Relaxed structures from a DFT study of gaseous SnMe2Cl2; name: dichlorodimethyltin

They can include metastable forms and fragments. An ion may have rearranged or come apart. Learned potentials proposed many of the starting structures.

The neutral form of SnMe2Cl2 (2 C, 2 Cl, 6 H and 1 Sn atoms, singlet), relaxed in ωB97X-D3(BJ):
11
pbc="F F F"
Sn 0.08 0.574 0.088
C 1.28 -0.426 -1.331
H 1.97 0.296 -1.767
H 0.654 -0.849 -2.117
H 1.846 -1.221 -0.845
C -1.4 -0.441 1.198
H -0.942 -1.231 1.794
H -1.886 0.276 1.858
H -2.14 -0.872 0.523
Cl -0.979 2.321 -1.017
Cl 1.516 1.574 1.615

The cation of SnMe2Cl2 (2 C, 2 Cl, 6 H and 1 Sn atoms, charge +1, doublet), relaxed in ωB97X-D3(BJ):
11
pbc="F F F"
Sn 0.3 0.876 -0.016
C 1.216 -0.51 -1.308
H 1.982 0.04 -1.856
H 0.459 -0.899 -1.988
H 1.664 -1.299 -0.706
C -1.375 -0.497 1.153
H -0.7 -1.219 1.604
H -1.776 0.291 1.785
H -1.959 -0.802 0.287
Cl -1.154 2.411 -0.799
Cl 1.342 1.608 1.844

The anion of SnMe2Cl2 (2 C, 2 Cl, 6 H and 1 Sn atoms, charge -1, doublet), relaxed in ωB97X-D3(BJ):
11
pbc="F F F"
Sn 0.12 0.975 0.131
C 1.221 -0.289 -1.228
H 2.057 0.26 -1.664
H 0.55 -0.621 -2.021
H 1.611 -1.143 -0.669
C -1.297 -0.298 1.146
H -0.747 -1.091 1.657
H -1.865 0.273 1.882
H -1.983 -0.717 0.408
Cl -1.565 1.808 -1.629
Cl 1.897 0.844 1.987

The neutral form of SnMe2Cl (2 C, 1 Cl, 6 H and 1 Sn atoms, doublet), relaxed in ωB97X-D3(BJ):
10
pbc="F F F"
Sn 0.456 -0.825 0.38
C -0.954 -0.901 -1.239
H -1.375 -1.902 -1.321
H -0.469 -0.629 -2.177
H -1.751 -0.19 -1.015
C 1.16 1.175 0.727
H 1.739 1.526 -0.127
H 1.776 1.204 1.625
H 0.284 1.812 0.868
Cl -0.866 -1.27 2.277
